Relaxed structures from a DFT study of these cases:
- (cyclopentadienyl)tris(dimethylamido)hafnium adsorbed on a full inhibitor layer of hexanethiol (bound by HexSH → C6H13S* + ½ H2; 5.7 per nm²) on bare Ru(0001)
- the reaction HfCp(NMe2)3 → Hf(C5H5)(NMe2)2* + NMe2* (HfCp(NMe2)3 = (cyclopentadienyl)tris(dimethylamido)hafnium) at a full inhibitor layer of hexanethiol (bound by HexSH → C6H13S* + ½ H2; 5.7 per nm²) on bare Ru(0001)
- the reaction HfCp(NMe2)3 → C11H22HfN3* + H* (by C-H scission; HfCp(NMe2)3 = (cyclopentadienyl)tris(dimethylamido)hafnium) at a full inhibitor layer of hexanethiol (bound by HexSH → C6H13S* + ½ H2; 5.7 per nm²) on bare Ru(0001)
- the reaction [C6H13S]* + HfCp(NMe2)3 → NMe2* + [C6H13S]Hf(C5H5)(NMe2)2 (HfCp(NMe2)3 = (cyclopentadienyl)tris(dimethylamido)hafnium) at a full inhibitor layer of hexanethiol (bound by HexSH → C6H13S* + ½ H2; 5.7 per nm²) on bare Ru(0001)
- (cyclopentadienyl)tris(dimethylamido)hafnium adsorbed on a full inhibitor layer of hexanethiol (bound by HexSH → C6H13S* + ½ H2; 5.7 per nm²), less one molecule per cell, on bare Ru(0001)
- the reaction HfCp(NMe2)3 → C11H22HfN3* + H* (by C-H scission; HfCp(NMe2)3 = (cyclopentadienyl)tris(dimethylamido)hafnium) at a full inhibitor layer of hexanethiol (bound by HexSH → C6H13S* + ½ H2; 5.7 per nm²), less one molecule per cell, on bare Ru(0001)
- the reaction HfCp(NMe2)3 → Hf(C5H5)(NMe2)2* + NMe2* (HfCp(NMe2)3 = (cyclopentadienyl)tris(dimethylamido)hafnium) at a full inhibitor layer of hexanethiol (bound by HexSH → C6H13S* + ½ H2; 5.7 per nm²), less one molecule per cell, on bare Ru(0001)
- the reaction [C6H13S]* + HfCp(NMe2)3 → NMe2* + [C6H13S]Hf(C5H5)(NMe2)2 (HfCp(NMe2)3 = (cyclopentadienyl)tris(dimethylamido)hafnium) at a full inhibitor layer of hexanethiol (bound by HexSH → C6H13S* + ½ H2; 5.7 per nm²), less one molecule per cell, on bare Ru(0001)

They can include metastable forms and reference structures, such as a clean host or a free molecule. Learned potentials proposed many of the starting structures, and made any amorphous part.

A slab (C59H127HfN3Ru100S8), relaxed in r2SCAN+rVV10 with the first 50 atoms held:
298
Lattice="13.485 0 0 -6.7425 11.6784 0 0 0 35" pbc="T T F"
Ru 0 1.557 6
Ru 2.697 1.557 6
Ru 5.394 1.557 6
Ru 8.091 1.557 6
Ru 10.788 1.557 6
Ru -1.349 3.893 6
Ru 1.348 3.893 6
Ru 4.045 3.893 6
Ru 6.742 3.893 6
Ru 9.439 3.893 6
Ru -2.697 6.229 6
Ru 0 6.229 6
Ru 2.697 6.229 6
Ru 5.394 6.229 6
Ru 8.091 6.229 6
Ru -4.046 8.564 6
Ru -1.349 8.564 6
Ru 1.348 8.564 6
Ru 4.045 8.564 6
Ru 6.742 8.564 6
Ru -5.394 10.9 6
Ru -2.697 10.9 6
Ru 0 10.9 6
Ru 2.697 10.9 6
Ru 5.394 10.9 6
Ru 1.348 0.779 8.126
Ru 4.045 0.779 8.126
Ru 6.742 0.779 8.126
Ru 9.439 0.779 8.126
Ru 12.136 0.779 8.126
Ru 0 3.114 8.126
Ru 2.697 3.114 8.126
Ru 5.394 3.114 8.126
Ru 8.091 3.114 8.126
Ru 10.788 3.114 8.126
Ru -1.349 5.45 8.126
Ru 1.348 5.45 8.126
Ru 4.045 5.45 8.126
Ru 6.742 5.45 8.126
Ru 9.439 5.45 8.126
Ru -2.697 7.786 8.126
Ru 0 7.786 8.126
Ru 2.697 7.786 8.126
Ru 5.394 7.786 8.126
Ru 8.091 7.786 8.126
Ru -4.046 10.121 8.126
Ru -1.349 10.121 8.126
Ru 1.348 10.121 8.126
Ru 4.045 10.121 8.126
Ru 6.742 10.121 8.126
Ru 2.687 1.556 10.244
Ru 8.091 1.55 10.226
Ru 4.04 3.892 10.239
Ru 6.737 3.894 10.247
Ru -2.707 6.228 10.228
Ru 0 6.216 10.246
Ru 5.396 6.235 10.237
Ru 1.347 8.562 10.234
Ru 4.038 8.558 10.239
Ru 6.733 8.567 10.246
Ru -5.394 10.908 10.235
Ru -2.697 10.898 10.245
Ru 2.696 10.905 10.239
Ru 5.405 10.895 10.245
Ru 0.005 1.565 10.253
Ru 5.393 1.562 10.253
Ru 10.784 1.557 10.255
Ru -1.355 3.895 10.273
Ru 1.347 3.884 10.252
Ru 9.435 3.912 10.251
Ru 2.697 6.23 10.254
Ru 8.126 6.205 10.288
Ru -4.044 8.56 10.253
Ru -1.35 8.557 10.256
Ru 0.01 10.9 10.252
Ru 9.468 0.742 12.302
Ru 1.346 0.821 12.339
Ru 4.095 0.766 12.291
Ru 6.744 0.799 12.322
Ru 12.123 0.829 12.321
Ru 0.011 3.124 12.303
Ru 2.684 3.117 12.339
Ru 5.405 3.117 12.31
Ru 8.074 3.084 12.286
Ru 10.827 3.098 12.309
Ru -1.278 5.422 12.35
Ru 1.323 5.415 12.282
Ru 4.028 5.441 12.309
Ru 6.71 5.465 12.316
Ru -2.693 7.833 12.317
Ru 0.022 7.778 12.307
Ru 2.73 7.767 12.323
Ru 5.419 7.769 12.292
Ru 8.058 7.801 12.314
Ru -4.045 10.116 12.321
Ru -1.383 10.121 12.316
Ru 1.356 10.105 12.31
Ru 4.048 10.119 12.304
Ru 6.752 10.121 12.309
Ru 9.425 5.394 12.591
S -2.522 6.384 14.003
S -5.412 10.913 14.026
S 5.418 0.061 14.112
S 3.816 4.049 14.145
S 6.725 6.99 14.136
S 1.289 8.602 14.054
S 4.073 11.621 14.089
S 9.041 3.726 14.218
H 4.556 7.481 15.128
H 6.91 4.163 15.246
H 1.839 4.832 15.263
H 8.839 0.14 15.415
C 5.58 7.592 15.493
H -0.448 9.164 15.545
H 3.632 0.764 15.553
C 7.925 4.131 15.645
C 2.877 4.731 15.594
H 5.793 8.662 15.585
C 9.899 0.262 15.657
C 4.716 0.765 15.683
H 5.056 1.803 15.7
C 0.615 8.983 15.727
H -2.358 4.173 15.761
H 3.282 5.73 15.777
C -2.568 6.301 15.843
H 10.08 1.317 15.872
C -5.532 10.833 15.873
H 8.196 5.14 15.964
H 8.188 8.701 15.961
H 1.073 9.927 16.03
H -0.875 5.019 16.114
H -3.621 6.404 16.119
H -3.805 9.59 16.146
H 6.879 10.86 16.088
H -2.032 7.189 16.192
H 1.661 0.076 16.255
C -1.948 5.008 16.338
H 0.466 6.944 16.404
C -4.863 9.59 16.434
H 7.708 2.154 16.468
H 3.423 9.989 16.516
H 2.566 2.861 16.598
H 5.57 5.774 16.624
C 8.072 3.139 16.783
C 3.019 3.838 16.806
C 5.839 6.827 16.771
C 0.841 7.907 16.769
H -1.891 10.612 16.789
C 3.591 11.037 16.794
H 1.915 7.778 16.945
C -1.584 11.659 16.898
H -0.488 11.651 16.948
H 9.133 3.015 17.029
H 4.085 3.651 16.992
H 6.913 6.838 16.987
H 4.669 11.144 16.968
H 11.444 2.608 17.671
H 6.25 3.636 17.83
C -2.173 4.75 17.823
H 4.007 7.383 17.771
H -0.507 3.401 17.931
H 1.324 4.617 17.881
H -0.947 8.353 17.872
H 1.749 11.381 17.856
C 7.329 3.61 18.029
C 2.395 4.453 18.05
H 10.237 4.754 18.047
C 5.087 7.389 17.971
C -5.008 9.505 17.953
H 3.503 0.605 18.141
H 8.618 7.361 18.1
C 0.134 8.303 18.062
H 5.359 8.442 18.115
C 2.827 11.377 18.07
C 4.597 0.534 18.204
C -1.561 3.418 18.238
H 7.616 4.648 18.243
H 2.826 5.448 18.219
H 7.412 9.548 18.218
H -3.336 8.184 18.305
H 0.429 9.325 18.332
H 9.811 0.726 18.371
H 4.956 1.56 18.356
H -1.74 5.561 18.422
H -4.549 10.386 18.42
C -4.404 8.244 18.56
H 0.11 6.359 18.996
H 2.797 9.413 18.953
H 7.307 1.723 19.085
H 2.164 2.605 19.13
H 5.087 5.556 19.099
C 5.376 6.605 19.245
C 3.094 10.432 19.233
C 7.606 2.764 19.264
C 2.596 3.602 19.295
C 0.381 7.389 19.252
H -2.138 10.332 19.251
H 8.69 2.738 19.441
H 6.459 6.595 19.422
H 4.172 10.382 19.433
H -0.656 11.247 19.403
C -1.749 11.348 19.393
H 3.671 3.438 19.45
H 1.454 7.363 19.485
H 12.052 0.962 19.61
H 0.096 1.832 19.712
C -1.643 3.116 19.726
H 10.793 3.072 20.043
C -0.935 1.816 20.08
C -4.574 8.168 20.073
H 8.692 6.016 20.229
H -1.46 7.941 20.2
H -1.197 3.946 20.287
H 3.592 7.183 20.285
H 7.868 8.384 20.334
H 1.288 10.972 20.255
H 5.825 3.234 20.372
H 0.928 4.395 20.387
H -3.136 6.569 20.422
C 6.911 3.29 20.513
C 1.999 4.23 20.544
C 4.673 7.159 20.473
C -0.404 7.844 20.476
H -3.987 8.965 20.545
C 2.352 10.854 20.496
H 7.138 4.355 20.63
H 4.977 8.201 20.624
C 4.538 0.204 20.744
H 2.437 5.224 20.683
C 9.309 6.815 20.651
H -0.079 8.853 20.749
H 3.443 0.241 20.771
H 9.44 0.172 20.798
H 4.878 1.239 20.856
H -0.9 1.64 21.157
H 1.247 0.134 21.388
H -0.652 5.918 21.443
H 2.126 8.888 21.382
H 5.454 10.965 21.424
H 4.703 5.299 21.589
H 7.126 1.471 21.682
H 1.69 2.438 21.725
C 4.96 6.352 21.732
H 9.189 6.792 21.736
C -0.274 6.917 21.676
C 2.5 9.878 21.654
C 7.316 2.544 21.776
C 2.212 3.396 21.797
H -2.063 10.018 21.847
H 3.547 9.759 21.938
C -1.682 11.041 21.902
H -0.59 10.98 21.875
H 8.384 2.67 21.972
H 3.273 3.182 21.952
H 6.021 6.403 21.992
H 0.77 6.807 21.982
C 6.259 10.566 22.023
C -5.882 11.016 22.006
H 10.64 1.637 22.242
H -0.838 7.291 22.534
H 1.948 10.212 22.536
H 4.388 6.719 22.588
H 6.772 2.904 22.652
H 1.84 3.903 22.69
H -1.136 3.383 22.779
C -5.154 10.243 22.94
H -1.962 11.458 22.871
C 6.162 9.517 22.967
H 10.575 0.179 23.248
H 5.268 8.97 23.227
H -4.104 10.342 23.167
C 10.787 1.252 23.264
H 2.826 0.98 23.412
C 7.444 9.317 23.529
N 12.119 1.518 23.762
C -1.094 2.941 23.788
H 10.019 1.724 23.897
H -0.102 3.131 24.2
H 7.696 8.589 24.285
Hf 6.62 11.66 24.265
H -1.833 3.478 24.401
C 2.784 1.26 24.464
H 3.011 2.334 24.527
H 3.591 0.73 24.995
N 1.488 0.968 25.037
H 10.657 0.387 25.85
N 5.68 10.936 25.927
C 1.435 1.461 26.406
H 1.587 2.55 26.44
H 7.323 9.707 26.398
H 3.685 10.388 26.385
C 4.362 11.256 26.427
H 5.744 8.942 26.667
C 6.296 9.894 26.722
H 0.47 1.237 26.863
H 2.222 1.007 27.028
H 4.403 11.577 27.479
H 6.341 10.183 27.783

A slab (C59H127HfN3Ru100S8), relaxed in r2SCAN+rVV10 with the first 50 atoms held:
298
Lattice="13.485 0 0 -6.7425 11.6784 0 0 0 35" pbc="T T F"
Ru 0 1.557 6
Ru 2.697 1.557 6
Ru 5.394 1.557 6
Ru 8.091 1.557 6
Ru 10.788 1.557 6
Ru -1.349 3.893 6
Ru 1.348 3.893 6
Ru 4.045 3.893 6
Ru 6.742 3.893 6
Ru 9.439 3.893 6
Ru -2.697 6.229 6
Ru 0 6.229 6
Ru 2.697 6.229 6
Ru 5.394 6.229 6
Ru 8.091 6.229 6
Ru -4.046 8.564 6
Ru -1.349 8.564 6
Ru 1.348 8.564 6
Ru 4.045 8.564 6
Ru 6.742 8.564 6
Ru -5.394 10.9 6
Ru -2.697 10.9 6
Ru 0 10.9 6
Ru 2.697 10.9 6
Ru 5.394 10.9 6
Ru 1.348 0.779 8.126
Ru 4.045 0.779 8.126
Ru 6.742 0.779 8.126
Ru 9.439 0.779 8.126
Ru 12.136 0.779 8.126
Ru 0 3.114 8.126
Ru 2.697 3.114 8.126
Ru 5.394 3.114 8.126
Ru 8.091 3.114 8.126
Ru 10.788 3.114 8.126
Ru -1.349 5.45 8.126
Ru 1.348 5.45 8.126
Ru 4.045 5.45 8.126
Ru 6.742 5.45 8.126
Ru 9.439 5.45 8.126
Ru -2.697 7.786 8.126
Ru 0 7.786 8.126
Ru 2.697 7.786 8.126
Ru 5.394 7.786 8.126
Ru 8.091 7.786 8.126
Ru -4.046 10.121 8.126
Ru -1.349 10.121 8.126
Ru 1.348 10.121 8.126
Ru 4.045 10.121 8.126
Ru 6.742 10.121 8.126
Ru 8.092 1.55 10.226
Ru 2.687 1.556 10.244
Ru 4.039 3.892 10.24
Ru 6.736 3.895 10.245
Ru -2.707 6.228 10.228
Ru 0 6.216 10.246
Ru 5.395 6.235 10.236
Ru 1.348 8.561 10.235
Ru 4.037 8.558 10.24
Ru 6.733 8.566 10.246
Ru -5.395 10.908 10.235
Ru -2.697 10.9 10.244
Ru 2.696 10.905 10.238
Ru 5.404 10.894 10.244
Ru 0.006 1.565 10.253
Ru 5.393 1.563 10.253
Ru 10.784 1.557 10.255
Ru -1.355 3.896 10.272
Ru 1.347 3.884 10.252
Ru 9.435 3.912 10.251
Ru 2.698 6.23 10.255
Ru 8.127 6.206 10.286
Ru -4.042 8.561 10.254
Ru -1.351 8.557 10.256
Ru 0.01 10.9 10.251
Ru 9.469 0.741 12.301
Ru 1.345 0.822 12.339
Ru 4.096 0.769 12.29
Ru 6.743 0.8 12.322
Ru 12.124 0.829 12.32
Ru 0.009 3.124 12.303
Ru 2.687 3.118 12.342
Ru 5.406 3.116 12.306
Ru 8.074 3.084 12.286
Ru 10.828 3.098 12.307
Ru 1.322 5.415 12.282
Ru 4.028 5.44 12.313
Ru 6.709 5.465 12.314
Ru -2.693 7.835 12.32
Ru 0.022 7.78 12.309
Ru 2.73 7.766 12.324
Ru 5.417 7.767 12.293
Ru 8.057 7.803 12.313
Ru -4.043 10.116 12.322
Ru -1.385 10.121 12.314
Ru 1.356 10.105 12.31
Ru 4.047 10.12 12.305
Ru 6.752 10.122 12.306
Ru -1.275 5.42 12.351
Ru 9.422 5.391 12.587
S -2.52 6.376 13.999
S -5.415 10.914 14.025
S 5.42 0.061 14.112
S 6.742 6.995 14.136
S 1.287 8.605 14.059
S 4.079 11.623 14.093
S 9.033 3.729 14.223
S 3.793 4.064 14.164
H 4.566 7.532 15.099
H 6.884 4.165 15.219
H 1.781 4.834 15.24
H 8.836 0.158 15.407
H 3.604 0.719 15.53
C 5.588 7.617 15.477
H -0.469 9.19 15.518
C 7.894 4.124 15.632
C 2.815 4.749 15.589
H 5.822 8.68 15.587
C 9.895 0.268 15.657
C 4.687 0.763 15.666
H 4.986 1.814 15.672
H -2.272 4.132 15.689
C 0.59 9.006 15.72
H 3.205 5.754 15.771
C -2.553 6.249 15.837
H 10.085 1.321 15.879
H 8.24 8.697 15.922
C -5.566 10.818 15.87
H 8.163 5.127 15.971
H 1.048 9.953 16.017
H -0.823 5.01 16.106
H -3.607 6.315 16.12
H 6.842 10.807 16.066
H -2.041 7.142 16.205
H -3.798 9.641 16.175
H 1.589 0.071 16.266
C -1.901 4.96 16.301
H 7.66 2.136 16.422
H 0.418 6.977 16.418
C -4.864 9.592 16.427
H 3.396 9.987 16.503
H 2.517 2.878 16.594
H 5.544 5.778 16.57
C 5.81 6.827 16.747
C 8.018 3.116 16.758
C 2.948 3.863 16.809
C 0.795 7.942 16.776
H -1.851 10.627 16.788
C 3.57 11.032 16.791
C 5.144 0.009 16.896
H 6.237 0.057 16.973
H 9.074 2.987 17.024
H 4.013 3.695 17.016
H 6.878 6.832 16.994
H 1.866 7.806 16.969
H 4.647 11.128 16.974
H 11.47 2.517 17.552
H 3.95 7.355 17.702
H 6.174 3.594 17.772
C -2.162 4.653 17.771
H 1.722 11.388 17.837
H -0.497 3.301 17.917
H 1.219 4.609 17.858
C 5.023 7.364 17.934
H -1.001 8.428 17.852
C -5.053 9.465 17.938
C 7.249 3.574 17.993
C 2.291 4.464 18.044
H 10.242 4.653 17.964
H 8.62 7.324 18.035
H 3.426 0.571 18.077
C 0.075 8.354 18.058
H 5.284 8.416 18.106
C 2.797 11.368 18.064
C 4.518 0.542 18.182
C -1.566 3.309 18.168
H 7.525 4.612 18.219
H 2.7 5.466 18.225
H 7.359 9.47 18.171
H 4.832 1.581 18.344
H -3.358 8.173 18.289
H 0.389 9.369 18.334
H 9.79 0.71 18.381
H -1.747 5.446 18.407
H -4.634 10.347 18.442
C -4.43 8.204 18.527
H 2.755 9.388 18.909
H 7.225 1.678 19.031
H 5.011 5.508 19.023
H 0.012 6.405 18.977
H 2.099 2.6 19.108
C 7.507 2.721 19.227
C 5.28 6.558 19.2
C 0.289 7.43 19.247
H -2.183 10.341 19.229
C 3.037 10.403 19.216
C 2.489 3.611 19.289
H 8.586 2.706 19.428
H 6.357 6.559 19.415
H 4.11 10.356 19.444
H -0.748 11.317 19.446
C -1.843 11.373 19.387
H 12.069 0.824 19.464
H 3.566 3.484 19.469
H 1.358 7.391 19.496
C 11.757 2.962 19.64
H 0.057 1.747 19.741
H 10.692 2.875 19.887
C 12.484 1.677 20.01
C -4.624 8.082 20.034
H 8.652 5.926 20.119
H 3.452 7.082 20.188
H -1.563 7.976 20.177
H 1.195 10.886 20.196
H 5.696 3.168 20.291
H -1.35 3.791 20.25
H -3.181 6.482 20.349
H 7.812 8.283 20.284
H 0.765 4.316 20.355
C 4.525 7.076 20.413
C 6.778 3.229 20.463
C 1.84 4.2 20.531
C -0.509 7.88 20.463
H -4.05 8.868 20.539
C 2.255 10.797 20.464
H 6.995 4.294 20.597
C 9.26 6.714 20.574
H 4.802 8.122 20.588
H 3.266 0.202 20.689
C 4.362 0.207 20.716
H 2.226 5.213 20.688
H -0.189 8.889 20.744
H 9.308 0.122 20.78
H 4.656 1.254 20.846
H 12.425 1.463 21.079
H 2.093 8.813 21.326
H 5.41 10.789 21.309
H 1.158 0.074 21.44
H -0.759 5.949 21.42
H 4.548 5.201 21.5
H 6.982 1.396 21.606
C 2.399 9.819 21.622
H 1.595 2.384 21.693
C 7.152 2.469 21.727
C 4.784 6.255 21.668
H 9.129 6.655 21.657
C -0.388 6.949 21.66
C 2.068 3.366 21.782
H -2.24 10.029 21.833
C 6.197 10.411 21.944
H -0.789 11.022 21.907
C -1.882 11.06 21.895
H 8.21 2.608 21.96
H 3.136 3.203 21.958
H 5.836 6.316 21.962
H 0.654 6.842 21.975
H 3.435 9.756 21.961
C -5.966 10.921 22.015
H 10.47 1.612 22.213
H 4.179 6.598 22.511
H -0.959 7.319 22.514
H 1.788 10.116 22.477
H 6.572 2.805 22.589
H -1.198 3.284 22.706
H 1.654 3.849 22.67
C 6.096 9.34 22.86
H -2.206 11.476 22.851
C -5.256 10.16 22.97
H 5.212 8.754 23.058
H 10.369 0.161 23.228
C 10.631 1.223 23.231
H -4.23 10.305 23.266
C 7.351 9.186 23.494
H 2.593 0.96 23.56
N 11.991 1.424 23.684
C -1.158 2.83 23.71
H 9.909 1.736 23.886
H -0.152 2.972 24.105
Hf 6.399 11.489 24.186
H -1.861 3.395 24.342
H 7.599 8.462 24.256
C 2.479 1.2 24.617
H 2.626 2.286 24.721
N 1.18 0.802 25.111
H 3.297 0.713 25.173
H 5.674 8.587 25.493
N 5.211 10.639 25.63
H 3.994 8.937 25.931
H 11.158 0.858 26.1
C 5.037 9.266 26.057
H 3.286 11.188 26.321
C 4.338 11.496 26.419
C 1.011 1.234 26.487
H 1.088 2.329 26.574
H 0.037 0.935 26.878
H 1.779 0.801 27.145
H 5.281 9.145 27.122
H 4.588 11.447 27.49

A slab (C48H104Ru100S8), relaxed in r2SCAN+rVV10 with the first 50 atoms held:
260
Lattice="13.485 0 0 -6.7425 11.6784 0 0 0 30" pbc="T T F"
Ru 0 1.557 6
Ru 2.697 1.557 6
Ru 5.394 1.557 6
Ru 8.091 1.557 6
Ru 10.788 1.557 6
Ru -1.349 3.893 6
Ru 1.348 3.893 6
Ru 4.045 3.893 6
Ru 6.742 3.893 6
Ru 9.439 3.893 6
Ru -2.697 6.229 6
Ru 0 6.229 6
Ru 2.697 6.229 6
Ru 5.394 6.229 6
Ru 8.091 6.229 6
Ru -4.046 8.564 6
Ru -1.349 8.564 6
Ru 1.348 8.564 6
Ru 4.045 8.564 6
Ru 6.742 8.564 6
Ru -5.394 10.9 6
Ru -2.697 10.9 6
Ru 0 10.9 6
Ru 2.697 10.9 6
Ru 5.394 10.9 6
Ru 1.348 0.779 8.126
Ru 4.045 0.779 8.126
Ru 6.742 0.779 8.126
Ru 9.439 0.779 8.126
Ru 12.136 0.779 8.126
Ru 0 3.114 8.126
Ru 2.697 3.114 8.126
Ru 5.394 3.114 8.126
Ru 8.091 3.114 8.126
Ru 10.788 3.114 8.126
Ru -1.349 5.45 8.126
Ru 1.348 5.45 8.126
Ru 4.045 5.45 8.126
Ru 6.742 5.45 8.126
Ru 9.439 5.45 8.126
Ru -2.697 7.786 8.126
Ru 0 7.786 8.126
Ru 2.697 7.786 8.126
Ru 5.394 7.786 8.126
Ru 8.091 7.786 8.126
Ru -4.046 10.121 8.126
Ru -1.349 10.121 8.126
Ru 1.348 10.121 8.126
Ru 4.045 10.121 8.126
Ru 6.742 10.121 8.126
Ru 8.091 1.55 10.227
Ru 2.688 1.557 10.245
Ru 4.038 3.893 10.241
Ru 6.737 3.896 10.243
Ru -2.708 6.228 10.228
Ru 0 6.216 10.245
Ru 5.395 6.235 10.237
Ru 1.346 8.563 10.236
Ru 4.036 8.557 10.238
Ru 6.732 8.565 10.245
Ru -5.394 10.909 10.234
Ru -2.697 10.899 10.245
Ru 2.694 10.905 10.239
Ru 5.403 10.894 10.241
Ru 0.006 1.565 10.253
Ru 5.392 1.562 10.252
Ru 10.782 1.557 10.255
Ru -1.356 3.895 10.271
Ru 1.348 3.884 10.253
Ru 9.434 3.913 10.251
Ru 2.697 6.231 10.257
Ru 8.126 6.205 10.286
Ru -4.043 8.561 10.255
Ru -1.35 8.558 10.257
Ru 0.01 10.899 10.253
Ru 9.471 0.742 12.302
Ru 1.345 0.824 12.337
Ru 4.098 0.771 12.29
Ru 6.741 0.803 12.323
Ru 12.122 0.832 12.318
Ru 0.008 3.125 12.303
Ru 2.69 3.122 12.344
Ru 5.406 3.117 12.3
Ru 8.073 3.086 12.287
Ru 10.827 3.099 12.307
Ru -1.276 5.421 12.348
Ru 1.322 5.417 12.281
Ru 4.026 5.439 12.316
Ru 6.706 5.465 12.315
Ru -2.693 7.836 12.322
Ru 0.025 7.782 12.309
Ru 2.726 7.771 12.322
Ru 5.417 7.769 12.292
Ru 8.055 7.803 12.313
Ru -4.045 10.116 12.322
Ru -1.387 10.126 12.317
Ru 1.355 10.102 12.314
Ru 4.045 10.119 12.302
Ru 6.751 10.123 12.302
Ru 9.422 5.392 12.589
S -2.514 6.373 14
S -5.425 10.913 14.02
S 5.422 0.058 14.124
S 6.736 6.981 14.139
S 1.257 8.618 14.084
S 4.093 11.605 14.097
S 9.031 3.731 14.225
S 3.748 4.095 14.191
H 4.527 7.509 15.041
H 6.892 4.234 15.204
H 1.684 4.9 15.151
H 8.791 0.132 15.327
H 3.532 0.711 15.448
C 5.536 7.577 15.454
H -0.597 9.134 15.457
C 9.84 0.243 15.617
C 4.606 0.761 15.639
C 7.89 4.125 15.633
C 2.695 4.792 15.557
H 5.775 8.635 15.598
H 4.897 1.815 15.656
H -2.301 4.129 15.711
C 0.464 9.033 15.702
H 3.092 5.788 15.771
C -2.549 6.253 15.838
H 8.212 8.663 15.846
H 10.021 1.294 15.854
C -5.631 10.779 15.855
H 8.203 5.098 16.02
H 0.843 10.02 15.977
H 6.773 10.751 16.017
H -3.602 6.349 16.114
H -0.848 4.984 16.162
H -2.018 7.138 16.198
H -3.856 9.623 16.196
H 1.503 0.027 16.284
H 7.582 2.109 16.317
C -1.931 4.955 16.326
C -4.931 9.546 16.399
H 2.292 2.924 16.53
H 5.424 5.719 16.51
H 0.385 7.028 16.484
H 3.293 9.959 16.467
C 7.935 3.067 16.718
C 5.707 6.758 16.713
C 2.744 3.893 16.775
C 0.701 8.026 16.808
H -1.956 10.629 16.773
C 3.476 11.001 16.76
C 4.997 0.018 16.9
H 8.972 2.91 17.039
H 3.792 3.687 17.025
H 6.766 6.736 16.991
H 1.774 7.956 17.027
H 4.551 11.082 16.966
H 6.08 0.099 17.058
H 11.343 2.533 17.584
H 6.04 3.545 17.631
H 3.832 7.315 17.627
C -2.249 4.67 17.79
H 0.996 4.675 17.769
H -1.136 8.48 17.829
H 1.611 11.352 17.778
H 3.173 0.545 17.913
C 7.097 3.486 17.922
H 10.148 4.71 17.94
H 8.556 7.224 17.925
C 4.898 7.295 17.887
C -5.185 9.362 17.893
C 2.055 4.5 17.991
C 2.683 11.352 18.015
C 4.25 0.537 18.125
H -0.64 3.27 18.084
H 5.178 8.339 18.079
C -0.063 8.449 18.061
H 7.217 9.327 18.071
C -1.725 3.312 18.237
H 7.38 4.505 18.215
H 2.483 5.489 18.197
H 9.658 0.705 18.309
H 4.523 1.583 18.311
H -3.468 8.113 18.291
H 0.209 9.482 18.317
H -1.832 5.457 18.432
H -4.817 10.237 18.444
C -4.552 8.1 18.468
H 6.948 1.549 18.864
H 2.648 9.399 18.921
H 1.778 2.63 19.028
H 4.766 5.44 18.971
H -0.099 6.525 19.028
C 7.25 2.57 19.127
C 5.104 6.469 19.149
C 2.191 3.627 19.231
H -2.477 10.336 19.173
C 2.931 10.423 19.194
C 0.155 7.562 19.276
H 8.312 2.505 19.395
H 3.258 3.468 19.439
H 6.179 6.395 19.36
H 4.004 10.388 19.421
C -2.236 11.387 19.377
H 11.693 0.833 19.498
H 1.221 7.55 19.538
H -1.164 11.405 19.614
C 11.444 2.976 19.688
H 10.357 2.945 19.826
H -0.337 1.681 20.008
H 8.592 5.752 19.976
C 8.661 7.919 19.957
C 12.061 1.653 20.119
H 5.392 3.053 20.09
H 7.587 8.042 20.141
H 3.318 7.104 20.153
H -1.718 8.082 20.186
H 1.092 10.892 20.194
C 6.46 3.045 20.338
H -1.682 3.782 20.337
H 0.454 4.339 20.269
H -3.299 6.414 20.316
H 2.642 0.13 20.356
C 4.391 7.036 20.367
C 2.162 10.855 20.436
C 1.524 4.215 20.466
C 9.118 6.566 20.485
C -0.663 8.018 20.478
H 4.726 8.065 20.536
H -4.332 8.726 20.512
C 3.713 0.185 20.586
H 6.723 4.087 20.552
H 1.915 5.225 20.637
H 9.186 0.206 20.69
H -0.368 9.039 20.747
H 3.925 1.246 20.762
H 11.836 1.413 21.16
H 6.467 1.145 21.378
H 2.101 8.918 21.41
H 4.282 5.176 21.473
H -0.865 6.094 21.458
C 6.697 2.194 21.576
H 1.328 2.362 21.581
C 4.614 6.206 21.623
H 8.932 6.465 21.557
C 2.386 9.948 21.637
C 1.727 3.37 21.716
C -0.522 7.106 21.688
H -2.953 10.007 21.709
C -2.734 11.067 21.85
H 7.743 2.246 21.889
H 5.674 6.174 21.887
H 3.439 9.94 21.931
H 2.79 3.27 21.952
H 0.521 7.033 22.007
H -1.68 11.145 22.125
H 6.08 2.519 22.417
H 4.068 6.612 22.478
H -1.106 7.472 22.536
H 1.801 10.273 22.5
H 1.235 3.812 22.584
H -3.325 11.423 22.695
